Relaxed structures from a DFT study of interstitial H near the interface of amorphous HfO2 on amorphous InGaZnO4

They can include metastable forms and reference structures, such as a clean host or a free molecule. Learned potentials proposed many of the starting structures, and made any amorphous part.

A periodic cell (Ga20HHf40In20O160Zn20, charge +1), relaxed in r2SCAN:
261
Lattice="11 0 0 0 11 0 0 0 26.3517" pbc="T T T"
O 7.909 1.062 0.084
O 6.074 8.409 0.119
In 1.746 9.324 0.256
O 4.381 5.725 0.445
O 5.21 0.087 0.468
Ga 0.88 4.348 0.717
O 3.462 8.28 0.679
O 10.372 5.592 0.836
In 9.566 2.161 0.931
Zn 5.249 2.026 1.003
O 0.235 7.955 1.123
O 7.65 9.796 1.55
Zn 6.991 7.511 1.608
O 7.191 5.444 1.694
In 4.859 9.584 1.838
In 1.89 1.051 1.908
In 9.708 9.545 1.881
O 0.748 10.299 1.864
O 0.755 2.849 1.978
O 1.848 5.38 1.984
Zn 7.286 0.611 2.098
O 3.664 2.163 2.187
Ga 9.014 5.528 2.21
In 3.658 6.611 2.222
O 8.801 7.467 2.313
O 6.628 2.428 2.372
Ga 0.681 6.79 2.495
O 9.237 3.683 2.628
O 9.261 0.884 2.694
O 5.375 7.763 2.794
O 3.209 10.47 2.831
Zn 2.955 3.785 2.876
Zn 6.22 4.216 2.915
O 2.013 7.849 3.136
O 5.856 10.867 3.418
O 4.521 4.881 3.453
O 10.474 5.944 3.632
Ga 1.626 9.638 3.579
Zn 4.248 0.966 3.71
In 0.105 3.853 3.787
Zn 8.184 2.469 3.869
O 10.34 9.292 3.948
O 1.214 0.656 4.094
O 7.675 5.993 4.545
In 9.135 7.599 4.543
In 10.194 0.376 4.626
O 1.995 4.002 4.567
In 5.802 7.193 4.76
O 3.682 6.821 4.936
Ga 6.841 10.383 4.865
O 6.794 3.274 5.04
O 7.304 8.657 5.005
O 10.146 2.68 5.19
O 8.18 0.665 5.271
O 3.758 1.769 5.387
O 2.066 9.47 5.423
In 3.666 4.797 5.515
Ga 7.275 4.816 5.904
In 2.022 0.665 6.073
Zn 5.456 2.16 6.064
Ga 2.985 8.028 6.086
O 5.64 5.597 6.319
O 5.979 0.088 6.355
O 9.89 7.539 6.522
O 10.959 10.774 6.537
O 4.747 8.481 6.689
Zn 0.36 8.832 6.794
Ga 10.603 3.107 6.929
Ga 7.753 0.976 7.113
O 0.045 4.813 7.447
O 8.335 4.891 7.414
O 1.811 7.479 7.375
O 0.988 1.985 7.545
O 3.264 4.509 7.529
Ga 4.846 10.145 7.464
O 6.471 2.244 7.719
Ga 9.72 6.133 7.654
Zn 5.549 6.987 7.695
O 3.12 10.744 7.676
O 9.205 2.184 7.79
Zn 1.732 5.649 8.018
O 8.467 10.65 8.174
In 10.429 0.457 8.512
O 7.201 7.264 8.653
In 7.815 3.455 8.942
O 0.521 9.539 8.855
Zn 2.007 2.332 9.089
Ga 4.254 4.543 9.143
O 5.713 10.393 9.053
O 4.504 6.448 9.222
In 7.535 9.177 9.247
Ga 2.312 10.02 9.205
Zn 5.511 1.407 9.414
O 10.183 6.681 9.424
O 3.925 2.714 9.493
O 6.096 4.463 9.917
O 3.585 8.913 9.91
O 2.339 5.479 10.01
Ga 10.822 8.374 10.125
O 2.076 0.526 10.168
O 7.201 1.905 10.287
O 10.136 0.989 10.518
In 6.311 6.561 10.5
Ga 3.115 7.176 10.481
O 8.984 3.947 10.648
O 9.184 9.072 10.65
O 1.285 2.823 10.858
Ga 9.591 5.661 10.87
Ga 4.88 9.872 10.994
O 1.344 7.905 11.07
O 6.426 8.745 11.077
In 8.328 0.524 11.333
O 5.007 0.702 11.259
In 3.342 1.899 11.46
Ga 1.671 4.486 11.454
Zn 0.734 0.623 11.674
Zn 6.753 3.218 11.696
O 8.107 6.408 11.655
O 4.503 6.731 11.829
O 10.993 5.113 11.988
O 3.348 3.952 12.134
In 9.87 3.095 12.444
O 0.182 9.92 12.514
In 8.449 8.394 12.6
O 4.13 9.389 12.634
Ga 4.43 5.202 12.828
O 7.959 2.066 12.892
Ga 0.971 8.317 12.939
O 2.44 0.906 13.011
O 6.061 4.375 13.047
O 8.05 10.45 13.053
O 10.287 7.471 13.344
Zn 5.373 8.148 13.29
O 10.879 1.61 13.412
O 1.871 6.676 13.425
Zn 7.486 5.667 13.688
O 1.279 3.845 13.882
O 9.29 4.568 13.918
O 7.048 7.555 13.882
Zn 10.228 10.728 13.936
Zn 3.204 10.277 13.989
Hf 0.047 5.726 14.13
H 2.062 4.23 14.312
Hf 7.466 0.974 14.625
O 4.137 5.553 14.625
Hf 1.74 1.789 14.696
O 1.793 8.871 14.721
Hf 2.851 7.133 15.21
O 4.553 8.235 15.156
O 5.78 2.126 15.301
O 8.934 10.882 15.436
O 0.557 0.087 15.466
O 3.167 0.431 15.558
Hf 5.132 4.017 15.565
O 6.98 5.016 15.586
O 6.149 10.652 15.633
O 8.602 2.381 15.69
O 3.141 3.129 15.755
O 1.482 5.7 15.765
O 9.987 6.013 15.881
Hf 8.798 4.374 16.11
O 0.592 2.413 16.238
Hf 5.841 8.806 16.535
Hf 10.036 1.16 16.587
Hf 4.792 0.837 16.72
Hf 1.082 9.599 16.759
O 7.534 7.89 16.967
O 2.3 7.848 17.111
O 10.643 8.182 17.189
Hf 0.426 6.304 17.403
Hf 1.863 3.355 17.534
O 5.243 4.337 17.476
O 10.802 4.271 17.517
O 4.812 10.021 17.846
O 10.416 10.573 17.846
O 5.054 7.414 17.869
O 8.174 4.638 17.963
O 6.032 1.494 18.178
O 3.521 2.121 18.183
Hf 6.682 6.094 18.226
Hf 8.922 8.734 18.238
O 2.191 10.347 18.199
O 9.361 1.93 18.341
O 2.026 5.196 18.506
O 7.886 10.391 18.723
O 1.097 2.187 18.941
Hf 3.478 8.546 18.917
Hf 5.224 3.197 19.224
Hf 9.912 3.742 19.278
O 10.553 6.097 19.309
O 8.049 7.176 19.305
Hf 9.728 0.408 19.698
Hf 2.589 0.86 19.678
O 1.637 7.851 19.69
O 5.814 5.296 19.786
Hf 6.496 0.448 19.957
O 9.926 8.96 20.021
O 6.882 2.55 20.292
O 4.611 1.326 20.391
Hf 1.389 5.832 20.362
O 8.645 4.717 20.471
O 3.186 9.97 20.464
O 0.578 0.115 20.589
O 4.26 7.614 20.572
O 9.791 2.206 20.767
O 4.099 3.837 20.785
O 0.428 4.123 20.78
Hf 9.247 6.6 20.935
O 8.221 0.266 21.076
Hf 0.713 9.112 21.082
O 2.322 1.942 21.44
O 6.074 9.943 21.414
Hf 4.662 5.753 21.583
O 0.147 7.023 21.75
Hf 0.45 2.307 21.888
Hf 7.619 3.627 21.851
O 7.985 7.797 21.928
O 2.555 5.974 21.974
Hf 4.222 9.229 22.186
Hf 4.154 2.355 22.349
O 6.494 5.229 22.306
Hf 7.959 9.751 22.441
O 2.121 8.717 22.535
O 10.116 9.54 22.601
O 4.087 0.214 22.823
O 8.908 5.489 22.822
O 6.2 2.463 22.92
O 5.101 7.402 23.042
O 4.148 4.304 23.217
O 8.779 2.852 23.323
O 0.605 0.839 23.459
O 0.464 3.429 23.547
Hf 1.562 7 23.456
Hf 7.243 6.718 23.579
O 8.538 0.082 24.058
O 7.237 8.768 24.127
O 3.287 2.106 24.305
Hf 9.717 4.416 24.397
Hf 10.43 10.438 24.413
O 3.967 9.256 24.494
O 6.143 0.319 24.58
Hf 7.335 2.001 24.613
O 0.106 6.045 24.558
O 2.966 6.358 24.7
Hf 4.145 0.222 24.859
O 5.889 5.859 24.899
O 0.652 8.641 24.884
Hf 1.23 2.059 25.012
Hf 4.006 4.368 25.187
O 8.526 6.362 25.209
Hf 4.59 7.444 25.334
O 8.236 3.635 25.636
O 5.576 3.091 25.752
Hf 7.287 10.034 25.808
O 10.756 3.319 25.931
Hf 10.181 7.284 25.856
O 9.322 9.243 25.921
O 10.829 0.795 25.952
O 2.27 3.701 26.012
O 2.404 0.377 26.114
Zn 6.814 4.812 26.27

A periodic cell (Ga20HHf40In20O160Zn20, charge -1), relaxed in r2SCAN:
261
Lattice="11 0 0 0 11 0 0 0 26.3517" pbc="T T T"
O 7.852 1.028 0.045
O 6.042 8.372 0.097
In 1.711 9.29 0.245
O 5.154 0.064 0.449
O 4.356 5.691 0.431
Ga 0.841 4.331 0.718
O 3.43 8.248 0.668
In 9.499 2.161 0.905
O 10.331 5.568 0.868
Zn 5.222 2.005 1.007
O 0.212 7.932 1.115
O 7.592 9.776 1.529
Zn 6.969 7.504 1.612
O 7.163 5.428 1.707
In 4.823 9.564 1.831
O 0.723 10.281 1.832
In 1.85 1.035 1.918
In 9.673 9.571 1.867
O 0.728 2.841 1.978
O 1.823 5.369 1.967
Zn 7.261 0.593 2.09
O 3.636 2.143 2.18
In 3.635 6.586 2.225
O 6.63 2.423 2.324
Ga 8.977 5.515 2.252
O 8.79 7.47 2.279
Ga 0.654 6.771 2.49
O 9.259 0.819 2.621
O 9.207 3.656 2.65
O 5.351 7.752 2.785
O 3.175 10.44 2.822
Zn 2.931 3.76 2.896
Zn 6.194 4.197 2.947
O 1.984 7.831 3.134
O 4.485 4.88 3.435
O 5.818 10.866 3.394
O 10.444 5.936 3.635
Ga 1.585 9.617 3.588
Zn 4.196 0.931 3.719
In 0.088 3.844 3.801
Zn 8.139 2.46 3.875
O 10.346 9.296 3.925
O 1.201 0.626 4.08
O 7.669 6.017 4.505
In 9.129 7.62 4.531
In 10.175 0.382 4.612
O 1.98 4.02 4.574
In 5.787 7.23 4.77
Ga 6.814 10.411 4.849
O 3.668 6.828 4.947
O 6.73 3.326 4.985
O 7.303 8.69 4.969
O 8.14 0.731 5.198
O 10.172 2.638 5.199
O 3.708 1.749 5.379
O 2.055 9.454 5.439
In 3.669 4.802 5.532
Ga 7.267 4.845 5.873
In 1.995 0.651 6.096
Zn 5.389 2.205 6.066
Ga 2.993 8.027 6.122
O 5.956 0.121 6.333
O 5.652 5.647 6.321
O 9.92 7.554 6.488
O 10.952 10.78 6.518
O 4.756 8.502 6.698
Zn 0.381 8.843 6.794
Ga 10.613 3.083 6.945
Ga 7.723 1.02 7.075
O 0.077 4.803 7.379
O 8.338 4.926 7.374
O 1.827 7.482 7.422
Ga 4.864 10.168 7.48
O 0.974 1.956 7.63
O 3.287 4.502 7.559
Ga 9.762 6.126 7.593
O 6.442 2.292 7.685
Zn 5.585 7.015 7.724
O 3.129 10.766 7.717
O 9.17 2.204 7.774
Zn 1.744 5.634 8.024
O 8.457 10.619 8.024
In 10.366 0.447 8.491
O 7.226 7.31 8.693
In 7.774 3.523 8.912
O 0.575 9.575 8.872
O 5.719 10.433 9.072
Zn 2.022 2.283 9.168
Ga 4.218 4.559 9.214
O 4.515 6.483 9.243
O 10.311 6.651 9.347
In 7.584 9.236 9.284
Ga 2.364 10.028 9.252
Zn 5.47 1.421 9.414
O 3.913 2.701 9.575
O 6.066 4.508 10.01
O 2.399 5.428 10.045
O 3.628 8.937 10.009
Ga 10.917 8.32 10.079
O 2.139 0.48 10.32
O 7.123 2.039 10.271
O 9.997 0.983 10.5
O 9.116 3.963 10.5
In 6.348 6.598 10.535
Ga 3.164 7.168 10.511
O 9.296 8.983 10.647
Ga 9.691 5.671 10.799
O 1.315 2.756 10.973
O 1.402 7.882 11.107
O 6.485 8.752 11.127
Ga 4.926 9.863 11.09
In 8.106 0.522 11.282
O 5.083 0.696 11.342
Zn 0.594 0.577 11.543
Ga 1.714 4.446 11.496
In 3.371 1.834 11.591
O 8.206 6.357 11.642
Zn 6.625 3.256 11.714
O 4.535 6.752 11.879
O 0.045 5.142 11.982
O 3.428 3.94 12.16
In 9.76 3.084 12.316
In 8.522 8.386 12.546
O 0.329 9.971 12.627
O 4.239 9.407 12.776
O 7.86 2.079 12.881
Ga 4.457 5.231 12.861
Ga 1.058 8.318 12.976
O 6.14 4.465 13.145
O 8.121 10.455 13.081
O 10.809 1.588 13.248
O 2.703 0.985 13.369
O 10.374 7.484 13.39
Zn 5.491 8.184 13.441
O 1.977 6.657 13.482
Zn 7.755 5.695 13.658
O 1.362 3.899 13.814
O 7.177 7.528 13.839
Zn 10.107 10.688 13.866
O 9.432 4.489 13.956
Hf 0.138 5.742 14.135
H 2.197 4.218 14.195
Zn 3.316 10.258 14.173
Hf 7.387 0.928 14.633
Hf 1.398 1.872 14.554
O 4.181 5.437 14.707
O 1.842 8.819 14.769
O 5.619 2.22 15.081
Hf 2.956 7.101 15.286
O 4.685 8.166 15.308
Hf 5.637 4.194 15.393
O 8.926 10.841 15.428
O 0.618 0.23 15.56
O 7.338 5.116 15.608
O 8.392 2.308 15.734
O 6.043 10.792 15.73
O 1.594 5.631 15.842
O 2.843 2.589 15.863
O 10.132 5.987 15.912
O 0.065 2.711 15.978
O 3.304 10.715 16.065
Hf 9.161 4.209 16.181
Hf 4.495 1.23 16.538
Hf 9.949 1.104 16.61
Hf 1.272 9.667 16.744
Hf 5.805 8.994 16.77
O 7.485 8.017 16.932
O 10.763 8.218 17.146
O 2.37 7.814 17.16
O 5.369 4.252 17.335
Hf 1.716 3.311 17.493
Hf 0.549 6.367 17.459
O 10.84 4.309 17.65
O 8.268 4.589 17.942
O 5.054 7.367 17.909
O 10.44 10.559 17.863
O 5.82 1.438 18.046
Hf 6.71 6.072 18.171
Hf 9.001 8.726 18.156
O 9.284 1.95 18.326
O 3.434 2.246 18.273
O 2.218 10.233 18.361
O 5.07 9.886 18.518
O 2.065 5.111 18.559
O 7.922 10.374 18.577
O 0.987 1.947 18.683
Hf 3.512 8.468 19.025
Hf 5.183 3.184 19.16
O 8.076 7.154 19.21
Hf 9.785 3.759 19.312
O 10.547 6.092 19.326
Hf 9.63 0.397 19.671
Hf 2.524 0.81 19.697
O 5.8 5.261 19.707
O 1.626 7.743 19.697
Hf 6.274 0.217 19.759
O 9.936 8.883 19.993
O 6.807 2.477 20.169
O 4.524 1.24 20.376
Hf 1.353 5.742 20.388
O 8.582 4.755 20.53
O 0.475 0.134 20.622
O 2.97 9.895 20.62
O 0.387 4.01 20.721
O 4.23 7.558 20.659
O 9.647 2.188 20.786
O 4.124 3.799 20.791
O 8.068 0.149 20.939
Hf 9.226 6.662 20.926
Hf 0.751 9.091 21.057
O 2.235 1.968 21.389
O 5.951 9.886 21.442
Hf 4.641 5.686 21.605
Hf 7.51 3.505 21.75
O 0.132 6.99 21.759
Hf 0.347 2.221 21.888
O 7.871 7.797 21.862
O 2.516 5.902 21.996
Hf 4.093 2.304 22.329
O 6.485 5.169 22.286
Hf 4.151 9.194 22.265
Hf 7.871 9.747 22.407
O 2.049 8.658 22.606
O 10.047 9.52 22.569
O 3.997 0.193 22.837
O 6.124 2.392 22.868
O 8.931 5.608 22.854
O 5.062 7.351 23.089
O 4.122 4.262 23.215
O 8.669 2.877 23.288
O 0.575 0.791 23.449
O 0.372 3.38 23.52
Hf 1.498 6.936 23.472
Hf 7.221 6.692 23.565
O 8.488 0.079 24.009
O 7.225 8.731 24.116
O 3.229 2.091 24.289
Hf 9.65 4.407 24.375
Hf 10.368 10.392 24.385
O 3.937 9.235 24.504
O 6.09 0.281 24.553
Hf 7.261 1.98 24.601
O 0.062 5.999 24.61
O 2.928 6.313 24.701
Hf 4.09 0.213 24.872
O 5.868 5.804 24.886
O 0.583 8.6 24.887
Hf 1.168 2.035 25.009
Hf 3.973 4.326 25.186
O 8.462 6.314 25.25
Hf 4.562 7.391 25.331
O 8.201 3.588 25.642
O 5.539 3.029 25.715
Hf 7.237 10.005 25.792
O 10.755 0.784 25.911
O 10.714 3.317 25.92
Hf 10.122 7.253 25.888
O 9.27 9.227 25.909
O 2.225 3.671 25.999
O 2.345 0.364 26.097
Zn 6.82 4.821 26.273

A periodic cell (Ga20HHf40In20O160Zn20, charge +1), relaxed in r2SCAN:
261
Lattice="11 0 0 0 11 0 0 0 26.3517" pbc="T T T"
O 7.877 1.045 0.056
O 6.057 8.397 0.104
In 1.724 9.317 0.24
O 4.379 5.709 0.435
O 5.178 0.088 0.462
Ga 0.876 4.341 0.718
O 3.441 8.27 0.666
In 9.534 2.168 0.895
O 10.379 5.6 0.883
Zn 5.23 2.027 0.996
O 0.21 7.967 1.12
O 7.629 9.784 1.533
Zn 6.979 7.507 1.599
O 7.183 5.435 1.688
In 4.841 9.573 1.823
O 0.742 10.303 1.849
In 1.884 1.048 1.91
In 9.696 9.566 1.862
O 0.751 2.847 1.984
O 1.844 5.369 1.99
Zn 7.266 0.604 2.067
O 3.658 2.161 2.2
Ga 8.998 5.519 2.234
In 3.64 6.605 2.206
O 8.788 7.465 2.306
O 6.621 2.432 2.35
Ga 0.655 6.777 2.476
O 9.252 0.869 2.649
O 9.225 3.671 2.644
O 5.358 7.755 2.787
O 3.2 10.451 2.834
Zn 2.954 3.781 2.905
Zn 6.184 4.22 2.89
O 1.989 7.834 3.132
O 5.846 10.869 3.4
O 4.508 4.895 3.472
O 10.46 5.94 3.643
Ga 1.613 9.623 3.581
Zn 4.229 0.943 3.715
Zn 8.139 2.46 3.839
In 0.104 3.854 3.79
O 10.332 9.304 3.929
O 1.224 0.627 4.098
O 7.661 5.999 4.53
In 9.12 7.615 4.517
In 10.189 0.393 4.592
O 1.995 4.003 4.593
In 5.786 7.192 4.758
Ga 6.834 10.389 4.846
O 6.774 3.274 5.034
O 3.671 6.83 4.967
O 7.288 8.661 4.996
O 8.166 0.688 5.231
O 10.201 2.647 5.199
O 3.736 1.738 5.396
O 2.057 9.442 5.446
In 3.646 4.814 5.561
Ga 7.263 4.819 5.885
In 2.016 0.638 6.092
Zn 5.426 2.175 6.059
Ga 2.996 8.023 6.141
O 5.973 0.098 6.338
O 5.637 5.604 6.329
O 9.917 7.537 6.475
O 10.956 10.76 6.499
O 4.753 8.479 6.734
Zn 0.388 8.819 6.759
Ga 10.629 3.072 6.942
Ga 7.727 0.994 7.081
O 0.072 4.784 7.434
O 8.335 4.912 7.389
O 1.819 7.458 7.425
Ga 4.873 10.154 7.479
O 0.99 1.939 7.621
O 3.273 4.509 7.591
Ga 9.762 6.115 7.579
O 6.448 2.263 7.707
Zn 5.548 6.964 7.733
O 3.139 10.745 7.714
O 9.181 2.184 7.76
Zn 1.737 5.63 8.09
O 8.443 10.618 8.084
In 10.389 0.413 8.434
O 7.191 7.269 8.696
O 0.589 9.565 8.847
In 7.789 3.484 8.909
O 5.732 10.417 9.066
Zn 2.012 2.286 9.176
Ga 4.186 4.542 9.268
O 4.507 6.45 9.277
O 10.26 6.697 9.325
In 7.554 9.193 9.251
Ga 2.375 10.007 9.252
Zn 5.49 1.408 9.432
O 3.92 2.686 9.569
O 6.084 4.479 10.027
O 3.632 8.91 10.01
O 2.398 5.397 10.126
Ga 10.898 8.351 10.068
O 2.16 0.472 10.3
O 7.168 1.977 10.268
O 10.079 0.952 10.408
Ga 3.147 7.147 10.548
O 9.034 3.987 10.55
In 6.323 6.595 10.558
O 9.27 9.048 10.601
Ga 9.64 5.708 10.764
O 1.327 2.753 10.972
O 1.384 7.9 11.083
O 6.489 8.778 11.101
Ga 4.92 9.861 11.087
In 8.286 0.646 11.333
O 5.071 0.69 11.322
Zn 0.628 0.582 11.528
In 3.386 1.841 11.581
Ga 1.698 4.413 11.642
O 8.183 6.425 11.62
Zn 6.72 3.334 11.691
O 10.994 5.215 11.913
O 4.541 6.751 11.906
O 3.474 3.915 12.182
In 9.828 3.245 12.402
In 8.555 8.433 12.526
O 0.293 9.959 12.575
O 4.226 9.437 12.774
O 7.904 2.167 12.873
Ga 4.464 5.224 12.898
Ga 1.054 8.322 12.964
O 8.101 10.506 13.017
O 10.703 1.548 13.181
O 6.192 4.534 13.154
O 2.638 1.039 13.344
O 10.381 7.489 13.363
O 2.006 6.675 13.457
Zn 5.498 8.245 13.454
O 1.138 3.888 13.619
Zn 7.78 5.8 13.699
O 7.199 7.624 13.839
Zn 10.19 10.649 13.932
O 9.383 4.588 13.982
Hf 0.21 5.722 14.127
Zn 3.278 10.331 14.145
Hf 1.283 2.035 14.389
Hf 7.422 0.974 14.596
O 4.216 5.422 14.75
O 1.861 8.848 14.736
O 5.673 2.25 15.058
H 3.027 3.755 15.251
Hf 2.982 7.127 15.274
O 4.706 8.195 15.31
Hf 5.74 4.234 15.393
O 8.921 10.863 15.397
O 0.6 0.274 15.473
O 8.431 2.364 15.696
O 2.887 2.901 15.706
O 7.378 5.236 15.682
O 6.083 10.813 15.722
O 1.649 5.634 15.844
O 10.201 6.013 15.912
O 0.138 2.733 15.998
O 3.271 10.873 16.013
Hf 9.193 4.27 16.206
Hf 4.645 1.212 16.531
Hf 9.963 1.129 16.582
Hf 1.295 9.737 16.702
Hf 5.867 8.984 16.767
O 7.54 8.002 16.925
O 2.396 7.854 17.129
O 10.8 8.262 17.122
O 5.396 4.242 17.314
Hf 1.72 3.379 17.524
Hf 0.591 6.423 17.459
O 10.86 4.347 17.66
O 10.496 10.607 17.818
O 5.101 7.392 17.9
O 5.917 1.462 18.041
O 8.298 4.59 17.962
O 3.466 2.228 18.138
Hf 6.764 6.088 18.159
Hf 9.041 8.735 18.15
O 9.326 1.96 18.309
O 2.248 10.267 18.328
O 5.091 9.933 18.456
O 7.954 10.38 18.545
O 2.094 5.131 18.564
O 1.029 2.044 18.748
Hf 3.543 8.5 19.007
Hf 5.214 3.2 19.15
O 8.113 7.174 19.216
Hf 9.822 3.749 19.322
O 10.579 6.149 19.316
Hf 9.682 0.392 19.66
Hf 2.567 0.833 19.669
O 5.834 5.263 19.685
O 1.661 7.771 19.674
Hf 6.326 0.237 19.75
O 9.978 8.977 19.967
O 6.832 2.496 20.173
O 4.55 1.274 20.324
Hf 1.371 5.776 20.395
O 8.622 4.757 20.533
O 0.532 0.157 20.606
O 4.262 7.582 20.638
O 3.012 9.919 20.593
O 0.403 4.05 20.739
O 9.701 2.178 20.771
O 4.143 3.82 20.77
O 8.106 0.161 20.916
Hf 9.252 6.66 20.932
Hf 0.793 9.12 21.042
O 2.278 1.983 21.378
O 5.984 9.91 21.42
Hf 4.664 5.71 21.586
Hf 7.521 3.534 21.752
O 0.157 7.025 21.75
Hf 0.393 2.232 21.877
O 7.912 7.819 21.86
O 2.545 5.937 21.992
Hf 4.118 2.329 22.322
O 6.505 5.202 22.275
Hf 4.184 9.216 22.252
Hf 7.904 9.768 22.396
O 2.084 8.688 22.592
O 10.074 9.551 22.561
O 4.038 0.217 22.826
O 6.15 2.411 22.875
O 8.95 5.626 22.856
O 5.085 7.377 23.079
O 4.145 4.282 23.202
O 8.698 2.893 23.268
O 0.61 0.808 23.447
O 0.402 3.39 23.52
Hf 1.529 6.969 23.468
Hf 7.242 6.717 23.561
O 8.512 0.106 24.008
O 7.247 8.755 24.109
O 3.257 2.11 24.285
Hf 9.687 4.412 24.355
Hf 10.396 10.415 24.374
O 3.96 9.258 24.499
O 6.117 0.298 24.564
Hf 7.299 1.989 24.589
O 0.088 6.018 24.595
O 2.951 6.335 24.702
Hf 4.119 0.233 24.864
O 5.886 5.829 24.881
O 0.613 8.621 24.881
Hf 1.199 2.057 25.004
Hf 4.001 4.346 25.176
O 8.483 6.339 25.256
Hf 4.58 7.416 25.32
O 8.238 3.597 25.627
O 5.566 3.058 25.721
Hf 7.268 10.018 25.789
O 10.785 0.804 25.914
O 10.745 3.341 25.924
Hf 10.149 7.269 25.869
O 9.297 9.245 25.9
O 2.262 3.684 26.008
O 2.376 0.383 26.108
Zn 6.856 4.832 26.244
